Relaxed structures: Fdd2 Sr3As4(010) on Fd-3m Si(111)

3 cells of Sr3As4(010) on 10 of Si(111), with [10-1] along [10-1]; the film is strained by +0.7% and −5.0% in the plane and +1.7% along its normal. The learned potential PET-MAD placed the film on the substrate, for up to three pairs of terminations. DFT then relaxed up to 6 Å on each side of the interface, with the rest of the substrate held and the rest of the film rigid, and the same atoms of each slab alone.

The interface (60 As, 10 H, 160 Si and 45 Sr atoms), relaxed in r2SCAN+rVV10:
275
Lattice="-7.6806 0 0 -1.9202 -16.629 0 0 0 61.44" pbc="T T F"
H -9.589 -16.623 6.932
H -5.749 -16.623 6.932
H -7.669 -13.297 6.932
H -3.829 -13.297 6.932
H -5.749 -9.972 6.932
H -1.909 -9.972 6.932
H -7.669 -6.646 6.932
H -3.829 -6.646 6.932
H -5.749 -3.32 6.932
H -1.909 -3.32 6.932
Si -9.592 -16.625 8.426
Si -5.752 -16.625 8.426
Si -7.672 -13.299 8.426
Si -3.832 -13.299 8.426
Si -5.752 -9.973 8.426
Si -1.911 -9.973 8.426
Si -7.672 -6.648 8.426
Si -3.832 -6.648 8.426
Si -5.752 -3.322 8.426
Si -1.912 -3.322 8.426
Si -7.673 -15.518 9.182
Si -3.833 -15.518 9.182
Si -5.753 -12.192 9.182
Si -1.912 -12.192 9.182
Si -7.673 -8.866 9.182
Si -3.833 -8.866 9.182
Si -5.753 -5.54 9.182
Si -1.913 -5.54 9.182
Si -7.673 -2.215 9.182
Si -3.833 -2.215 9.182
Si -7.671 -15.517 11.531
Si -3.831 -15.517 11.531
Si -5.751 -12.191 11.531
Si -1.911 -12.191 11.531
Si -7.671 -8.865 11.531
Si -3.831 -8.865 11.531
Si -5.751 -5.539 11.531
Si -1.911 -5.539 11.531
Si -7.671 -2.214 11.531
Si -3.831 -2.214 11.531
Si -5.751 -14.409 12.31
Si -1.911 -14.409 12.31
Si -7.671 -11.083 12.31
Si -3.831 -11.083 12.31
Si -5.751 -7.757 12.31
Si -1.911 -7.757 12.31
Si -7.671 -4.431 12.31
Si -3.831 -4.431 12.31
Si -5.751 -1.106 12.31
Si -1.911 -1.106 12.31
Si -5.76 -14.412 14.657
Si -1.92 -14.412 14.657
Si -7.681 -11.086 14.657
Si -3.84 -11.086 14.657
Si -5.76 -7.76 14.657
Si -1.92 -7.76 14.657
Si -7.681 -4.434 14.657
Si -3.84 -4.434 14.657
Si -5.76 -1.109 14.657
Si -1.92 -1.109 14.657
Si -7.681 -13.303 15.441
Si -3.84 -13.303 15.441
Si -5.76 -9.977 15.441
Si -1.92 -9.977 15.441
Si -7.681 -6.652 15.441
Si -3.84 -6.652 15.441
Si -5.76 -3.326 15.441
Si -1.92 -3.326 15.441
Si -3.84 0 15.441
Si 0 0 15.441
Si -7.681 -13.303 17.793
Si -3.84 -13.303 17.793
Si -5.76 -9.977 17.793
Si -1.92 -9.977 17.793
Si -7.681 -6.652 17.793
Si -3.84 -6.652 17.793
Si -5.76 -3.326 17.793
Si -1.92 -3.326 17.793
Si -3.84 0 17.793
Si 0 0 17.793
Si -7.681 -15.52 18.577
Si -3.84 -15.52 18.577
Si -5.76 -12.195 18.577
Si -1.92 -12.195 18.577
Si -7.681 -8.869 18.577
Si -3.84 -8.869 18.577
Si -5.76 -5.543 18.577
Si -1.92 -5.543 18.577
Si -7.681 -2.217 18.577
Si -3.84 -2.217 18.577
Si -7.681 -15.52 20.928
Si -3.84 -15.52 20.928
Si -5.76 -12.195 20.928
Si -1.92 -12.195 20.928
Si -7.681 -8.869 20.928
Si -3.84 -8.869 20.928
Si -5.76 -5.543 20.928
Si -1.92 -5.543 20.928
Si -7.681 -2.217 20.928
Si -3.84 -2.217 20.928
Si -5.76 -14.412 21.712
Si -1.92 -14.412 21.712
Si -7.681 -11.086 21.712
Si -3.84 -11.086 21.712
Si -5.76 -7.76 21.712
Si -1.92 -7.76 21.712
Si -7.681 -4.434 21.712
Si -3.84 -4.434 21.712
Si -5.76 -1.109 21.712
Si -1.92 -1.109 21.712
Si -5.76 -14.412 24.064
Si -1.92 -14.412 24.064
Si -7.681 -11.086 24.064
Si -3.84 -11.086 24.064
Si -5.76 -7.76 24.064
Si -1.92 -7.76 24.064
Si -7.681 -4.434 24.064
Si -3.84 -4.434 24.064
Si -5.76 -1.109 24.064
Si -1.92 -1.109 24.064
Si -7.681 -13.303 24.848
Si -3.84 -13.303 24.848
Si -5.76 -9.977 24.848
Si -1.92 -9.977 24.848
Si -7.681 -6.652 24.848
Si -3.84 -6.652 24.848
Si -5.76 -3.326 24.848
Si -1.92 -3.326 24.848
Si -3.84 0 24.848
Si 0 0 24.848
Si -9.554 -16.595 27.184
Si -7.68 -13.292 27.203
Si -3.844 -13.321 27.182
Si -5.767 -9.982 27.205
Si -1.975 -9.989 27.208
Si -3.876 -6.656 27.247
Si -7.686 -6.645 27.214
Si -5.709 -3.372 27.204
Si -1.897 -3.322 27.198
Si -3.809 -0.022 27.215
Si -7.722 -8.884 27.916
Si -7.616 -2.199 27.852
Si -7.625 -15.504 27.979
Si -3.809 -15.532 27.997
Si -5.749 -12.199 27.971
Si -1.946 -12.21 27.972
Si -1.93 -5.539 27.977
Si -3.807 -2.237 28.033
Si -3.875 -8.872 28.061
Si -5.797 -5.553 28.115
Si -7.466 -2.168 30.166
Si -7.582 -15.576 30.322
Si -5.662 -12.178 30.323
Si -2.05 -12.244 30.321
Si -7.731 -8.909 30.275
Si -2.031 -5.499 30.329
Si -3.751 -15.548 30.386
Si -3.872 -2.37 30.433
Si -3.884 -8.981 30.458
Si -5.76 -5.545 30.549
Si -1.816 -1.245 30.72
Si -7.735 -11.163 30.762
Si -1.957 -7.771 30.964
Si -5.681 -14.411 31.114
Si -1.796 -14.445 31.119
Si -7.761 -4.284 31.061
Si -5.849 -7.852 31.183
Si -5.697 -1.093 31.291
Si -3.845 -11.145 31.434
Si -3.842 -4.521 31.498
As -0.756 -3.025 33.129
As -9.038 -14.141 33.431
As -6.613 -8.247 33.42
Sr -3.256 -0.806 33.384
As -5.617 -14.379 33.5
Sr -1.193 -6.033 33.48
Sr -6.772 -11.515 33.651
Sr -6.883 -0.595 34.43
As -3.39 -15.026 34.495
As -2.717 -8.408 34.747
Sr -2.981 -11.807 34.759
As -4.977 -9.286 34.93
Sr -4.924 -6.073 34.891
As -4.771 -2.927 34.938
As -7.077 -3.805 35.027
As -2.225 -6.526 36.334
As -4.313 -0.934 36.339
As -8.048 -11.939 36.438
Sr -5.995 -14.247 36.489
Sr -7.759 -8.816 36.494
Sr -2.079 -3.205 36.502
Sr -2.056 -14.262 37.788
Sr -3.961 -8.742 37.879
Sr -5.942 -3.182 37.921
As -4.206 -12.045 37.955
As -6.129 -6.455 37.995
As -0.408 -0.921 37.975
As -7.073 -14.839 39.413
Sr -6.93 -11.614 39.444
As -1.312 -9.296 39.413
Sr -1.169 -6.07 39.444
As -3.232 -3.753 39.413
Sr -3.09 -0.527 39.444
As -4.729 -13.919 39.504
As -6.649 -8.376 39.504
As -0.889 -2.833 39.504
As -8.729 -13.771 40.867
Sr -3.14 -11.424 40.927
As -2.969 -8.228 40.867
Sr -5.06 -5.881 40.927
As -4.889 -2.685 40.867
Sr -6.98 -0.338 40.927
As -3.925 -16.531 42.531
Sr -6.023 -14.188 42.475
As -5.845 -10.988 42.531
Sr -7.943 -8.645 42.475
As -7.765 -5.445 42.531
Sr -2.182 -3.102 42.475
As -1.848 -11.14 43.9
As -3.768 -5.597 43.9
As -5.688 -0.054 43.9
Sr -2.129 -14.376 43.956
As -4.191 -12.057 43.986
Sr -4.049 -8.833 43.956
As -6.111 -6.514 43.986
Sr -5.969 -3.29 43.956
As -0.35 -0.971 43.986
As -7.129 -14.776 45.417
As -1.368 -9.233 45.417
As -3.288 -3.69 45.417
Sr -6.876 -11.491 45.524
Sr -1.115 -5.948 45.524
Sr -3.035 -0.405 45.524
Sr -3.039 -11.497 46.972
Sr -4.959 -5.954 46.972
Sr -6.879 -0.411 46.972
As -3.286 -14.781 47.085
As -5.206 -9.238 47.085
As -7.127 -3.695 47.085
Sr -5.97 -14.385 48.542
As -8.033 -12.068 48.51
Sr -7.89 -8.842 48.542
As -2.272 -6.525 48.51
Sr -2.129 -3.299 48.542
As -4.193 -0.982 48.51
As -5.689 -11.148 48.601
As -7.609 -5.605 48.601
As -1.849 -0.062 48.601
As -7.773 -16.535 49.934
As -2.013 -10.992 49.934
As -3.933 -5.449 49.934
Sr -2.209 -14.191 50.013
Sr -4.129 -8.648 50.013
Sr -6.049 -3.105 50.013
Sr -6.942 -11.441 51.557
Sr -1.181 -5.898 51.557
Sr -3.101 -0.355 51.557
As -4.893 -13.812 51.65
As -6.813 -8.269 51.65
As -1.052 -2.726 51.65
As -8.622 -13.889 52.928
Sr -3.038 -11.58 52.911
As -2.862 -8.346 52.928
Sr -4.958 -6.037 52.911
As -4.782 -2.803 52.928
Sr -6.878 -0.494 52.911
As -3.242 -14.782 53.226
As -5.162 -9.239 53.226
As -7.083 -3.696 53.226
Sr -6.092 -14.493 54.489
As -8.047 -12.058 54.502
Sr -8.012 -8.95 54.489
As -2.287 -6.515 54.502
Sr -2.251 -3.407 54.489
As -4.207 -0.972 54.502

The strained slab of Fdd2 Sr3As4(010) alone (60 As and 45 Sr atoms), relaxed in r2SCAN+rVV10:
105
Lattice="-7.6806 0 0 -1.9202 -16.629 0 0 0 34.56" pbc="T T F"
As -4.898 -13.879 6.781
Sr -6.8 -11.466 6.8
As -6.818 -8.337 6.781
Sr -1.04 -5.923 6.799
As -1.058 -2.794 6.78
Sr -2.96 -0.379 6.8
As -8.519 -13.89 7.942
As -2.759 -8.347 7.942
As -4.679 -2.804 7.941
As -3.159 -14.812 8.203
As -5.08 -9.269 8.203
As -7 -3.726 8.203
Sr -3.158 -11.695 8.344
Sr -5.079 -6.153 8.344
Sr -6.999 -0.61 8.343
As -8.043 -12.044 9.602
As -2.283 -6.501 9.602
As -4.203 -0.958 9.602
Sr -5.906 -14.32 9.753
Sr -7.827 -8.777 9.753
Sr -2.066 -3.234 9.753
Sr -2.049 -14.26 11.161
Sr -3.97 -8.717 11.161
Sr -5.89 -3.174 11.161
As -4.237 -12.023 11.331
As -6.157 -6.48 11.331
As -0.396 -0.937 11.331
As -7.066 -14.87 12.721
As -1.305 -9.327 12.721
As -3.226 -3.784 12.721
As -4.722 -13.95 12.812
Sr -6.923 -11.645 12.753
As -6.642 -8.408 12.812
Sr -1.163 -6.102 12.753
As -0.882 -2.865 12.812
Sr -3.083 -0.559 12.753
As -8.722 -13.802 14.175
Sr -3.133 -11.455 14.236
As -2.962 -8.259 14.175
Sr -5.053 -5.912 14.236
As -4.882 -2.716 14.175
Sr -6.973 -0.369 14.236
As -3.918 -16.562 15.84
Sr -6.016 -14.219 15.784
As -5.838 -11.019 15.84
Sr -7.936 -8.676 15.784
As -7.758 -5.476 15.84
Sr -2.176 -3.133 15.784
As -1.841 -11.171 17.209
As -3.761 -5.628 17.209
As -5.681 -0.085 17.209
Sr -2.122 -14.408 17.265
As -4.184 -12.089 17.295
Sr -4.043 -8.865 17.265
As -6.104 -6.546 17.295
Sr -5.963 -3.322 17.265
As -0.344 -1.003 17.295
As -7.122 -14.807 18.725
As -1.361 -9.264 18.725
As -3.281 -3.721 18.725
Sr -6.869 -11.522 18.833
Sr -1.108 -5.979 18.833
Sr -3.029 -0.436 18.833
Sr -3.032 -11.528 20.281
Sr -4.952 -5.985 20.281
Sr -6.873 -0.442 20.281
As -3.28 -14.812 20.393
As -5.2 -9.269 20.393
As -7.12 -3.726 20.393
As -8.026 -12.099 21.819
As -2.266 -6.556 21.819
As -4.186 -1.013 21.819
Sr -5.963 -14.416 21.851
As -5.682 -11.179 21.91
Sr -7.883 -8.873 21.851
As -7.603 -5.636 21.91
Sr -2.123 -3.33 21.851
As -1.842 -0.093 21.91
As -7.767 -16.567 23.243
As -2.006 -11.024 23.243
As -3.926 -5.481 23.243
Sr -2.202 -14.222 23.322
Sr -4.122 -8.679 23.322
Sr -6.042 -3.136 23.322
Sr -6.935 -11.472 24.866
Sr -1.174 -5.929 24.866
Sr -3.095 -0.386 24.866
As -4.886 -13.843 24.959
As -6.806 -8.3 24.959
As -1.046 -2.757 24.959
As -8.615 -13.92 26.236
Sr -3.031 -11.611 26.22
As -2.855 -8.377 26.236
Sr -4.951 -6.068 26.22
As -4.775 -2.834 26.236
Sr -6.871 -0.525 26.22
As -3.236 -14.813 26.534
As -5.156 -9.27 26.534
As -7.076 -3.727 26.534
Sr -6.085 -14.525 27.797
As -8.04 -12.089 27.81
Sr -8.005 -8.982 27.797
As -2.28 -6.546 27.81
Sr -2.245 -3.439 27.797
As -4.2 -1.003 27.81
